Relaxed structures from a DFT study of gaseous InCl(OiPr); name: chloro(isopropoxo)indium

They can include metastable forms and fragments. An ion may have rearranged or come apart. Learned potentials proposed many of the starting structures.

The neutral form of InCl(OiPr) (3 C, 1 Cl, 7 H, 1 In and 1 O atoms, doublet), relaxed in ωB97X-D3(BJ):
13
pbc="F F F"
In -0.174 2.396 0.688
Cl -1.611 4.044 1.539
C 0.088 -0.322 -1.465
C -0.41 -0.523 -0.036
C 0.71 -0.95 0.909
O -1.082 0.628 0.444
H -0.736 0.007 -2.116
H 0.881 0.449 -1.488
H 0.512 -1.251 -1.879
H -1.176 -1.322 -0.047
H 0.325 -1.062 1.934
H 1.512 -0.188 0.919
H 1.16 -1.906 0.597

The cation of InCl(OiPr) (3 C, 1 Cl, 7 H, 1 In and 1 O atoms, charge +1, singlet), relaxed in ωB97X-D3(BJ):
13
pbc="F F F"
In -0.878 1.998 0.751
Cl -0.453 4.113 1.194
C 0.067 -0.199 -1.419
C -0.437 -0.7 -0.079
C 0.657 -0.877 0.956
O -1.451 0.216 0.435
H -0.76 -0.047 -2.128
H 0.611 0.766 -1.289
H 0.789 -0.897 -1.869
H -1.001 -1.639 -0.208
H 0.245 -1.202 1.922
H 1.205 0.081 1.105
H 1.406 -1.614 0.63

The anion of InCl(OiPr) (3 C, 1 Cl, 7 H, 1 In and 1 O atoms, charge -1, singlet), relaxed in ωB97X-D3(BJ):
13
pbc="F F F"
In -1.492 -1.496 2.364
Cl -0.5 0.641 3.408
C -0.677 1.032 -0.401
C 0.17 -0.167 0.045
C 1.083 -0.644 -1.092
O -0.641 -1.221 0.467
H -0.049 1.871 -0.756
H -1.357 0.728 -1.216
H -1.28 1.391 0.447
H 0.819 0.191 0.873
H 1.761 0.156 -1.44
H 1.692 -1.497 -0.751
H 0.472 -0.986 -1.947
